Relaxed point defects in Ti3SiC2 (P63/mmc)

Each is one defect in a periodic cell, named by the atoms that it adds and removes. Nearby atoms may have rearranged, and its site needn't be the most stable one. Unless it was free, the lattice is the bulk crystal's, which may come from another functional.

One Ti vacancy (C36Si18Ti53), relaxed in r2SCAN:
107
Lattice="-9.2022 0 0 4.6011 -7.9694 0 0 0 17.6797" pbc="T T T"
Ti -4.601 -7.937 0.031
Ti -6.107 -5.329 0.031
Ti -3.095 -5.329 0.031
Ti 0 -5.323 0.003
Ti -7.66 -2.652 0.003
Ti -1.542 -2.652 0.003
C -3.021 -7.11 1.26
C 0 -7.087 1.29
C 3.021 -7.11 1.26
C -4.601 -4.374 1.26
C -1.547 -4.435 1.296
C 1.547 -4.435 1.296
C -6.132 -1.77 1.29
C -3.07 -1.77 1.29
C 0 -1.755 1.296
Ti -1.579 -6.214 2.369
Ti 1.579 -6.214 2.369
Ti -6.099 -3.573 2.369
Ti -3.104 -3.573 2.369
Ti 0 -3.542 2.381
Ti -4.601 -0.885 2.387
Ti -7.677 -0.839 2.369
Ti -1.525 -0.839 2.369
Si -1.573 -7.947 4.414
Si 1.573 -7.947 4.414
Si -4.601 -7.821 4.386
Si -6.007 -5.387 4.386
Si -3.196 -5.387 4.386
Si 0 -5.317 4.425
Si -7.665 -2.654 4.425
Si -4.601 -2.702 4.414
Si -1.538 -2.654 4.425
Ti 0 -3.542 6.443
Ti -4.601 -0.885 6.435
Ti -4.601 -6.198 6.48
Ti -1.544 -6.193 6.454
Ti 1.544 -6.193 6.454
Ti -6.134 -3.554 6.454
Ti -3.068 -3.554 6.454
Ti -7.678 -0.879 6.454
Ti -1.524 -0.879 6.454
C 0 -7.083 7.545
C -6.136 -1.771 7.545
C -3.067 -1.771 7.545
C -3.064 -7.086 7.568
C 3.064 -7.086 7.568
C -4.601 -4.424 7.568
C -1.534 -4.428 7.556
C 1.534 -4.428 7.556
C 0 -1.771 7.556
Ti -3.065 -5.312 8.849
Ti 0 -5.313 8.837
Ti 3.065 -5.312 8.849
Ti -4.601 -2.654 8.837
Ti -1.534 -2.656 8.837
Ti 1.534 -2.656 8.837
Ti -6.133 -0.001 8.837
Ti -3.07 -0.001 8.837
Ti 0 -0.002 8.849
C -4.601 -6.198 10.125
C -1.533 -6.199 10.121
C 1.533 -6.199 10.121
C -6.135 -3.541 10.121
C -3.067 -3.541 10.121
C 0 -3.542 10.116
C -7.668 -0.886 10.121
C -4.601 -0.885 10.12
C -1.534 -0.886 10.121
Ti -3.067 -7.084 11.229
Ti 0 -7.082 11.226
Ti 3.067 -7.084 11.229
Ti -4.601 -4.426 11.229
Ti -1.532 -4.426 11.225
Ti 1.532 -4.426 11.225
Ti -6.136 -1.772 11.226
Ti -3.066 -1.772 11.226
Ti 0 -1.773 11.225
Si -3.064 -5.311 13.266
Si 0 -5.306 13.267
Si 3.064 -5.311 13.266
Si -4.601 -2.655 13.264
Si -1.528 -2.66 13.267
Si 1.528 -2.66 13.267
Si -6.134 -0.001 13.264
Si -3.069 -0.001 13.264
Si 0 -0.004 13.266
Ti -3.066 -7.085 15.297
Ti 0 -7.081 15.28
Ti 3.066 -7.085 15.297
Ti -4.601 -4.426 15.297
Ti -1.535 -4.428 15.308
Ti 1.535 -4.428 15.308
Ti -6.138 -1.773 15.28
Ti -3.065 -1.773 15.28
Ti 0 -1.769 15.308
C -4.601 -6.198 16.43
C -1.533 -6.198 16.4
C 1.533 -6.198 16.4
C -6.136 -3.541 16.4
C -3.066 -3.541 16.4
C 0 -3.542 16.411
C -7.669 -0.887 16.4
C -4.601 -0.885 16.392
C -1.534 -0.887 16.4
Ti -4.601 -2.647 17.672
Ti -6.126 -0.005 17.672
Ti -3.076 -0.005 17.672

One Si vacancy (C36Si17Ti54), relaxed in r2SCAN:
107
Lattice="-9.2022 0 0 4.6011 -7.9694 0 0 0 17.6797" pbc="T T T"
Ti -1.528 -7.965 0.008
Ti 1.528 -7.965 0.008
Ti -3.061 -5.31 0.008
Ti 0 -5.313 0.022
Ti 3.061 -5.31 0.008
Ti -4.601 -2.656 0.001
Ti -1.533 -2.663 0.008
Ti 1.533 -2.663 0.008
Ti 0 0 0.014
C -3.066 -7.083 1.305
C 0 -7.08 1.311
C 3.066 -7.083 1.305
C -4.601 -4.432 1.288
C -1.531 -4.429 1.311
C 1.531 -4.429 1.311
C -6.139 -1.768 1.288
C -3.063 -1.768 1.288
C 0 -1.772 1.305
Ti -4.601 -6.172 2.367
Ti -1.542 -6.203 2.422
Ti 1.542 -6.203 2.422
Ti -6.136 -3.542 2.4
Ti -3.067 -3.542 2.4
Ti 0 -3.532 2.422
Ti -7.646 -0.899 2.367
Ti -4.601 -0.885 2.4
Ti -1.557 -0.899 2.367
Si -6.012 -5.333 4.42
Si -3.19 -5.333 4.42
Si 0 -5.313 4.42
Si -4.601 -2.656 4.42
Si -7.625 -2.54 4.42
Si -1.578 -2.54 4.42
Si -6.214 -0.096 4.42
Si -2.988 -0.096 4.42
Ti -1.542 -6.203 6.418
Ti 1.542 -6.203 6.418
Ti -6.136 -3.542 6.44
Ti -3.067 -3.542 6.44
Ti 0 -3.532 6.418
Ti -4.601 -0.885 6.44
Ti -4.601 -6.172 6.472
Ti -7.646 -0.899 6.472
Ti -1.557 -0.899 6.472
C -3.066 -7.083 7.535
C 0 -7.08 7.529
C 3.066 -7.083 7.535
C -1.531 -4.429 7.529
C 1.531 -4.429 7.529
C 0 -1.772 7.535
C -4.601 -4.432 7.551
C -6.139 -1.768 7.551
C -3.063 -1.768 7.551
Ti -1.528 -7.965 8.832
Ti 1.528 -7.965 8.832
Ti -3.061 -5.31 8.832
Ti 0 -5.313 8.818
Ti 3.061 -5.31 8.832
Ti -4.601 -2.656 8.839
Ti -1.533 -2.663 8.832
Ti 1.533 -2.663 8.832
Ti 0 0 8.826
C -4.601 -6.198 10.108
C -1.532 -6.198 10.106
C 1.532 -6.198 10.106
C -6.136 -3.542 10.111
C -3.067 -3.542 10.111
C 0 -3.543 10.106
C -7.669 -0.885 10.108
C -4.601 -0.885 10.111
C -1.534 -0.885 10.108
Ti -3.068 -7.084 11.214
Ti 0 -7.083 11.217
Ti 3.068 -7.084 11.214
Ti -4.601 -4.429 11.217
Ti -1.533 -4.428 11.217
Ti 1.533 -4.428 11.217
Ti -6.136 -1.77 11.217
Ti -3.066 -1.77 11.217
Ti 0 -1.77 11.214
Si -1.539 -7.963 13.26
Si 1.539 -7.963 13.26
Si -3.065 -5.321 13.26
Si 0 -5.313 13.26
Si 3.065 -5.321 13.26
Si -4.601 -2.656 13.26
Si -1.526 -2.655 13.26
Si 1.526 -2.655 13.26
Si 0 0 13.26
Ti -3.068 -7.084 15.306
Ti 0 -7.083 15.302
Ti 3.068 -7.084 15.306
Ti -4.601 -4.429 15.302
Ti -1.533 -4.428 15.302
Ti 1.533 -4.428 15.302
Ti -6.136 -1.77 15.302
Ti -3.066 -1.77 15.302
Ti 0 -1.77 15.306
C -4.601 -6.198 16.411
C -1.532 -6.198 16.414
C 1.532 -6.198 16.414
C -6.136 -3.542 16.408
C -3.067 -3.542 16.408
C 0 -3.543 16.414
C -7.669 -0.885 16.411
C -4.601 -0.885 16.408
C -1.534 -0.885 16.411

One C vacancy (C35Si18Ti54), relaxed in r2SCAN:
107
Lattice="-9.2022 0 0 4.6011 -7.9694 0 0 0 17.6797" pbc="T T T"
Ti -3.068 -5.313 -0.002
Ti 0 -5.312 0.001
Ti 3.068 -5.313 -0.002
Ti -4.601 -2.657 -0.001
Ti -1.533 -2.657 0.001
Ti 1.533 -2.657 0.001
Ti -6.136 0 -0.001
Ti -3.067 0 -0.001
Ti 0 0 -0.002
C -3.067 -7.084 1.281
C 0 -7.082 1.279
C 3.067 -7.084 1.281
C -4.601 -4.426 1.281
C -1.534 -4.427 1.28
C 1.534 -4.427 1.28
C -6.136 -1.772 1.279
C -3.066 -1.772 1.279
C 0 -1.771 1.28
Ti -4.601 -6.198 2.384
Ti -1.533 -6.198 2.388
Ti 1.533 -6.198 2.388
Ti -6.136 -3.542 2.388
Ti -3.067 -3.542 2.388
Ti 0 -3.542 2.388
Ti -7.669 -0.886 2.388
Ti -4.601 -0.885 2.379
Ti -1.533 -0.886 2.388
Si -4.601 -7.961 4.419
Si -6.127 -5.317 4.419
Si -3.075 -5.317 4.419
Si 0 -5.306 4.425
Si -1.528 -2.66 4.425
Si 1.528 -2.66 4.425
Si -4.601 -2.639 4.414
Si -6.12 -0.009 4.414
Si -3.082 -0.009 4.414
Ti -1.526 -6.207 6.44
Ti 1.526 -6.207 6.44
Ti -6.131 -3.531 6.44
Ti -3.071 -3.531 6.44
Ti -7.657 -0.888 6.44
Ti -1.545 -0.888 6.44
Ti -4.601 -6.198 6.465
Ti 0 -3.542 6.458
Ti -4.601 -0.885 6.463
C -3.074 -7.08 7.573
C 0 -7.083 7.561
C 3.074 -7.08 7.573
C -4.601 -4.435 7.573
C -1.538 -4.43 7.563
C 1.538 -4.43 7.563
C -6.136 -1.771 7.561
C -3.067 -1.771 7.561
C 0 -1.766 7.563
Ti -1.545 -7.963 8.846
Ti 1.545 -7.963 8.846
Ti -3.007 -5.278 8.792
Ti 0 -5.314 8.843
Ti 3.007 -5.278 8.792
Ti -7.668 -2.656 8.843
Ti -4.601 -2.669 8.846
Ti -1.534 -2.656 8.843
Ti 0 -0.069 8.792
C -1.551 -6.196 10.12
C 1.551 -6.196 10.12
C -6.129 -3.558 10.12
C -3.074 -3.558 10.12
C 0 -3.542 10.132
C -7.68 -0.872 10.12
C -4.601 -0.885 10.127
C -1.523 -0.872 10.12
Ti 0 -7.082 11.227
Ti -1.544 -4.433 11.228
Ti 1.544 -4.433 11.228
Ti -6.136 -1.772 11.227
Ti -3.066 -1.772 11.227
Ti 0 -1.759 11.228
Ti -3.032 -7.104 11.272
Ti 3.032 -7.104 11.272
Ti -4.601 -4.387 11.272
Si -4.601 -7.924 13.26
Si -6.096 -5.336 13.26
Si -3.107 -5.336 13.26
Si 0 -5.306 13.261
Si -4.601 -2.657 13.259
Si -1.528 -2.66 13.261
Si 1.528 -2.66 13.261
Si -6.135 0 13.259
Si -3.067 0 13.259
Ti -3.066 -7.085 15.289
Ti 0 -7.081 15.291
Ti 3.066 -7.085 15.289
Ti -4.601 -4.426 15.289
Ti -1.536 -4.428 15.291
Ti 1.536 -4.428 15.291
Ti -6.137 -1.772 15.291
Ti -3.065 -1.772 15.291
Ti 0 -1.769 15.291
C -4.601 -6.198 16.4
C -1.533 -6.198 16.399
C 1.533 -6.198 16.399
C -6.135 -3.541 16.399
C -3.067 -3.541 16.399
C 0 -3.542 16.397
C -7.668 -0.886 16.399
C -4.601 -0.885 16.394
C -1.534 -0.886 16.399
